Relaxed surfaces of ZnLi2Te2 (Fdd2)

Miller indices refer to the conventional cell with roughly a = 9.2 Å, b = 10.3 Å, c = 10.6 Å. A slab's termination, or an adsorbate's site, needn't be the most stable one. Unless it was free, the lattice is the bulk crystal's, which may come from another functional.

A (010) slab (12 Li, 12 Te and 6 Zn atoms), relaxed in r2SCAN+rVV10:
30
Lattice="7.0271 0 0 -0.9795 6.9586 0 0 0 28.8132" pbc="T T F"
Te 2.541 0.886 7.579
Li 0.211 2.156 8.124
Te 5.513 4.337 8.219
Zn 3.329 3.008 8.647
Li 3.448 6.3 8.905
Li 0.149 6.384 9.42
Te 1.976 4.316 10.509
Zn 6.421 3.621 10.608
Te 6.053 0.957 10.73
Li 3.82 2.568 11.71
Li 3.296 6.055 12.209
Te 5.556 4.463 12.959
Zn 0.009 0.1 13.061
Te 2.507 0.878 13.407
Li 0.671 2.984 13.925
Li 4.185 2.984 14.889
Te 6.021 0.878 15.406
Zn 3.523 0.1 15.753
Te 2.042 4.463 15.855
Li -0.217 6.055 16.604
Li 0.307 2.568 17.103
Te 2.54 0.957 18.083
Zn 2.908 3.621 18.205
Te 5.489 4.316 18.304
Li 3.663 6.384 19.393
Li -0.065 6.3 19.908
Zn -0.184 3.008 20.167
Te 1.999 4.337 20.595
Li 3.725 2.156 20.689
Te 6.055 0.886 21.234

A (100) slab (12 Li, 12 Te and 6 Zn atoms), relaxed in r2SCAN+rVV10:
30
Lattice="7.3407 0 0 -0.324 7.3335 0 0 0 26.26" pbc="T T F"
Te 4.216 2.624 7.202
Te 0.705 6.483 7.228
Li 6.71 1.496 7.347
Zn 3.252 0.318 7.692
Li 2.184 4.277 8.047
Li 5.544 3.893 9.313
Te 4.446 6.51 9.591
Zn -0.229 7.182 9.593
Te 0.706 2.5 9.693
Li 3.418 1.793 9.96
Li 3.19 5.281 11.777
Zn -0.103 3.616 11.935
Te 0.551 6.196 11.902
Te 4.707 2.856 12.063
Li 5.706 0.249 12.178
Li 2.035 0.249 14.082
Te 1.037 2.856 14.197
Zn 3.568 3.616 14.326
Te 4.221 6.196 14.358
Li 6.861 5.281 14.483
Li 7.088 1.793 16.3
Te 4.376 2.5 16.567
Te 0.775 6.51 16.669
Zn 3.442 7.182 16.667
Li 1.874 3.893 16.947
Li 5.854 4.277 18.213
Zn 6.923 0.318 18.568
Li 3.04 1.496 18.913
Te 4.375 6.483 19.032
Te 0.545 2.624 19.058

A (011) slab (12 Li, 12 Te and 6 Zn atoms), relaxed in r2SCAN+rVV10 with the first 14 atoms held:
30
Lattice="7.3407 0 0 0 9.2193 0 0 0 25.2602" pbc="T T F"
Li 2.49 7.152 10.797
Li 6.16 8.981 10.797
Zn 0.478 2.305 11.092
Zn 4.149 4.61 11.092
Te 5.279 2.354 11.886
Te 1.609 4.561 11.886
Te 1.322 0.049 12.186
Te 4.992 6.865 12.186
Li 3.942 0.238 13.115
Li 0.272 6.677 13.115
Li 6.322 2.543 14.463
Li 2.652 4.372 14.463
Zn 0.64 0 14.759
Zn 4.311 6.914 14.759
Li 6.298 2.572 7.393
Te 1.589 6.879 8.037
Te 5.287 0.037 8.078
Zn 4.115 6.996 8.073
Zn 0.528 9.136 8.226
Te 1.395 2.284 8.547
Te 5.08 4.697 8.589
Li 3.96 2.099 9.422
Li 0.358 4.859 9.388
Te 1.741 6.988 15.663
Te 5.438 9.162 15.653
Te 5.08 4.628 15.829
Te 1.41 2.197 16.065
Li 4.038 2.213 16.399
Li 0.293 4.724 16.398
Li 0.447 9.06 17.276

A (012) slab (20 Li, 20 Te and 10 Zn atoms), relaxed in r2SCAN+rVV10 with the first 20 atoms held:
50
Lattice="9.2193 0 0 -4.6097 11.4519 0 0 0 26.3228" pbc="T T F"
Li -2.067 7.542 10.966
Te 6.865 1.227 11.405
Zn 6.914 3.888 11.466
Te 2.354 0.859 11.598
Li 2.067 5.888 11.831
Li 4.372 11.019 12.142
Te 4.659 4.704 12.581
Zn 4.61 7.365 12.642
Te -0.049 4.336 12.773
Li 0.238 9.365 13.006
Li 2.543 3.044 13.317
Te -2.354 8.181 13.756
Zn -2.305 10.842 13.817
Te 2.354 7.813 13.948
Li 6.677 1.39 14.181
Li -0.238 6.521 14.492
Te 0.049 0.206 14.931
Zn 0 2.867 14.992
Te -0.049 11.29 15.123
Li 4.848 4.867 15.356
Li 6.714 3.148 7.613
Te -0.009 2.014 7.777
Te 4.57 1.587 7.939
Zn 0.125 4.435 8.532
Li 4.792 6.816 8.643
Li 7.048 0.55 8.731
Li 2.166 0.711 8.704
Te 2.329 5.624 8.998
Te 7.017 5.359 9.209
Li 4.264 3.671 9.816
Zn 2.179 8.093 9.836
Te -0.037 9.197 10.146
Zn 4.631 0.368 10.27
Te 4.562 8.899 10.356
Li 0.136 2.263 10.667
Te 2.273 3.621 16.084
Zn 2.215 6.258 16.241
Li 3.258 9.221 16.183
Te 6.963 3.289 16.337
Li 2.54 0.942 16.605
Li -2.608 8.449 16.554
Zn 6.215 0.962 16.999
Te -0.086 7.054 17.278
Te 4.509 6.887 17.426
Zn -0.143 9.665 17.433
Li -0.042 0.257 17.711
Li 6.894 5.585 17.849
Te -2.358 10.534 18.595
Te 2.17 10.542 18.582
Li 4.652 9.007 19.04
